Relaxed structures from a DFT study of gaseous SnEt; name: ethyltin

They can include metastable forms and fragments. An ion may have rearranged or come apart. Learned potentials proposed many of the starting structures.

The neutral form of SnEt (2 C, 5 H and 1 Sn atoms, doublet), relaxed in ωB97X-D3(BJ):
8
pbc="F F F"
Sn 1.279 -1.096 1.818
C -0.284 0.76 -0.209
C 0.148 -0.694 -0.005
H -0.847 0.899 -1.139
H -0.918 1.105 0.613
H 0.58 1.43 -0.245
H -0.721 -1.363 0.009
H 0.764 -1.041 -0.843

The cation of SnEt (2 C, 5 H and 1 Sn atoms, charge +1, singlet), relaxed in ωB97X-D3(BJ):
8
pbc="F F F"
Sn 1.203 -0.827 1.752
C -0.254 0.729 -0.152
C 0.135 -0.767 -0.07
H -0.826 0.92 -1.062
H -0.887 1.046 0.685
H 0.619 1.39 -0.189
H -0.744 -1.417 -0.049
H 0.755 -1.074 -0.917

The anion of SnEt (2 C, 5 H and 1 Sn atoms, charge -1, triplet), relaxed in ωB97X-D3(BJ):
8
pbc="F F F"
Sn -0.08 2.193 -1.227
C 0.531 -0.434 0.464
C -0.601 0.183 -0.358
H 0.28 -1.419 0.891
H 0.811 0.222 1.296
H 1.432 -0.562 -0.147
H -1.497 0.302 0.263
H -0.875 -0.485 -1.184
